Relaxed structures: V6RhGa

Superlattices of V6RhGa and Mo6RhGa were built with (111) interfaces. Each has n planes of V and then n of Mo, and n was varied. Each stands free: its atoms and lattice relaxed, so the two kinds of layer share one in-plane lattice. The two pure crystals are given unstrained, in the same structure.

V6RhGa (Pm-3), relaxed in PBEsol (GPAW):
{"group": "Pm-3", "cell": {"a": 4.732}, "sites": [["Ga", "1b", 0.5, 0.5, 0.5], ["Rh", "1a", 0, 0, 0], ["V", "6f", 0, 0.5, 0.2469]]}

V6RhGa (Pm-3), relaxed in TM (VASP):
{"group": "Pm-3", "cell": {"a": 4.746}, "sites": [["Ga", "1b", 0.5, 0.5, 0.5], ["Rh", "1a", 0, 0, 0], ["V", "6f", 0, 0.5, 0.2482]]}

V3Mo3RhGa (R3), 1 + 1 superlattice, relaxed in PBEsol (GPAW):
{"group": "R3", "cell": {"a": 6.849, "c": 8.323}, "sites": [["Ga", "3a", 0, 0, 0.4938], ["Mo", "9b", 0.085, 0.4174, 0.4178], ["Rh", "3a", 0, 0, 0.0111], ["V", "9b", 0.0039, 0.7476, 0.2472]]}

V3Mo3RhGa (R3), 1 + 1 superlattice, relaxed in TM (VASP):
{"group": "R3", "cell": {"a": 6.88, "c": 8.362}, "sites": [["Ga", "3a", 0, 0, 0.4918], ["Mo", "9b", 0.0851, 0.4176, 0.4182], ["Rh", "3a", 0, 0, 0.0116], ["V", "9b", 0.0051, 0.7485, 0.2473]]}

V3Mo3RhGa (R-3), 2 + 2 superlattice, relaxed in PBEsol (GPAW):
{"group": "R-3", "cell": {"a": 6.837, "c": 16.714}, "sites": [["Ga", "3a", 0, 0, 0], ["Ga", "3b", 0, 0, 0.5], ["Mo", "18f", 0.0072, 0.251, 0.6249], ["Rh", "6c", 0, 0, 0.2432], ["V", "18f", 0.0045, 0.7482, 0.8745]]}

V3Mo3RhGa (R-3), 2 + 2 superlattice, relaxed in TM (VASP):
{"group": "R-3", "cell": {"a": 6.87, "c": 16.777}, "sites": [["Ga", "3a", 0, 0, 0], ["Ga", "3b", 0, 0, 0.5], ["Mo", "18f", 0.0069, 0.7555, 0.1248], ["Rh", "6c", 0, 0, 0.2566], ["V", "18f", 0.0042, 0.2545, 0.3745]]}

Mo6RhGa (Pm-3), relaxed in PBEsol (GPAW):
{"group": "Pm-3", "cell": {"a": 4.923}, "sites": [["Ga", "1b", 0.5, 0.5, 0.5], ["Mo", "6f", 0, 0.5, 0.2525], ["Rh", "1a", 0, 0, 0]]}

Mo6RhGa (Pm-3), relaxed in TM (VASP):
{"group": "Pm-3", "cell": {"a": 4.946}, "sites": [["Ga", "1b", 0.5, 0.5, 0.5], ["Mo", "6f", 0, 0.5, 0.2526], ["Rh", "1a", 0, 0, 0]]}
